Relaxed surfaces of CoIr14Ga15Al (R3m)

Miller indices refer to the conventional cell with roughly a = 8.5 Å, c = 20.8 Å. A slab's termination, or an adsorbate's site, needn't be the most stable one. Unless it was free, the lattice is the bulk crystal's, which may come from another functional.

A (01-12) slab (2 Al, 2 Co, 30 Ga and 28 Ir atoms, net moment 1.2 μB), relaxed in r2SCAN with the first 23 atoms held:
62
Lattice="8.4803 0 0 0 8.4887 0 0 0 26.3681" pbc="T T F"
Co 0 0.012 11.732
Ir 4.24 0.007 11.728
Ir 2.105 2.119 11.732
Ir 6.375 2.119 11.732
Ir 0 4.26 11.725
Ir 2.098 6.392 11.726
Ir 6.382 6.392 11.726
Ga 2.09 0.011 13.209
Ga 6.39 0.011 13.209
Ga 0 2.103 13.209
Ga 4.24 2.225 13.172
Ga 2.217 4.256 13.162
Ga 6.263 4.256 13.162
Ga 4.24 6.278 13.159
Ga 0 6.413 13.196
Ir 0 0.016 14.711
Ir 4.24 0.013 14.729
Ir 2.127 2.135 14.735
Ir 6.353 2.135 14.735
Ir 0 4.253 14.727
Ir 2.12 6.378 14.729
Ir 6.361 6.378 14.729
Ir 4.24 4.253 14.757
Ga 2.276 0.01 7.348
Ga 6.204 0.01 7.348
Ga 0 2.278 7.337
Ga 0 6.218 7.35
Ir 0 8.483 8.585
Ir 4.24 0.005 8.802
Ir 2.08 2.09 8.767
Ir 6.4 2.09 8.767
Ir 0 4.248 8.787
Ir 4.24 4.249 8.799
Ir 2.087 6.404 8.752
Ir 6.394 6.404 8.752
Ga 4.24 2.182 10.132
Ga 2.163 4.259 10.128
Ga 6.317 4.259 10.128
Ga 4.24 6.319 10.132
Ga 0 2.076 10.223
Al 0 6.412 10.199
Ga 2.051 8.485 10.222
Ga 6.429 8.485 10.222
Al 4.24 2.13 16.224
Ga 2.133 4.249 16.224
Ga 6.348 4.249 16.224
Ga 4.24 6.377 16.22
Ga 2.047 0.019 16.426
Ga 6.434 0.019 16.426
Ga 0 2.043 16.436
Ga 0 6.469 16.434
Ir 4.24 0.017 17.7
Ir 2.203 2.207 17.693
Ir 6.278 2.207 17.693
Ir 0 4.256 17.693
Ir 2.201 6.301 17.687
Ir 6.279 6.301 17.687
Co 4.24 4.256 17.778
Ga 4.24 2.032 19.111
Ga 2.01 4.259 19.115
Ga 6.47 4.259 19.115
Ga 4.24 6.492 19.125

A (01-12) slab (2 Al, 2 Co, 30 Ga and 28 Ir atoms, net moment 1.1 μB), relaxed in r2SCAN with the first 31 atoms held:
62
Lattice="8.4803 0 0 0 8.4887 0 0 0 24.8919" pbc="T T F"
Al 0 6.386 10.239
Ga 2.079 0.001 10.255
Ga 6.402 0.001 10.255
Ga 0 2.099 10.252
Ga 4.24 2.226 10.298
Ga 2.207 4.257 10.295
Ga 6.273 4.257 10.295
Ga 4.24 6.277 10.299
Co 0 0.012 11.732
Ir 4.24 0.007 11.728
Ir 2.105 2.119 11.732
Ir 6.375 2.119 11.732
Ir 0 4.26 11.725
Ir 2.098 6.392 11.726
Ir 6.382 6.392 11.726
Ga 2.09 0.011 13.209
Ga 6.39 0.011 13.209
Ga 0 2.103 13.209
Ga 4.24 2.225 13.172
Ga 2.217 4.256 13.162
Ga 6.263 4.256 13.162
Ga 4.24 6.278 13.159
Ga 0 6.413 13.196
Ir 0 0.016 14.711
Ir 4.24 0.013 14.729
Ir 2.127 2.135 14.735
Ir 6.353 2.135 14.735
Ir 0 4.253 14.727
Ir 2.12 6.378 14.729
Ir 6.361 6.378 14.729
Ir 4.24 4.253 14.757
Ga 2.08 0.009 6.471
Ga 6.401 0.009 6.471
Ga 0 1.987 7.21
Ga 0 6.493 7.246
Ga 4.24 1.953 7.298
Ga 2.082 4.245 7.31
Ga 6.398 4.245 7.31
Ga 4.24 6.544 7.283
Ir 4.24 4.249 8.598
Ir 2.106 2.09 8.719
Ir 6.374 2.09 8.719
Ir 0 4.247 8.715
Ir 2.104 6.397 8.727
Ir 6.376 6.397 8.727
Ir 0 8.485 8.773
Ir 4.24 8.487 8.841
Al 4.24 2.103 16.215
Ga 2.142 4.24 16.31
Ga 6.339 4.24 16.31
Ga 4.24 6.338 16.343
Ga 2.032 0.015 16.401
Ga 6.448 0.015 16.401
Ga 0 6.495 16.39
Ga 0 2.04 16.491
Ir 4.24 0.031 17.581
Ir 2.235 2.157 17.61
Ir 6.245 2.157 17.61
Ir 0 4.293 17.574
Ir 2.138 6.341 17.586
Ir 6.342 6.341 17.586
Co 4.24 4.123 17.692
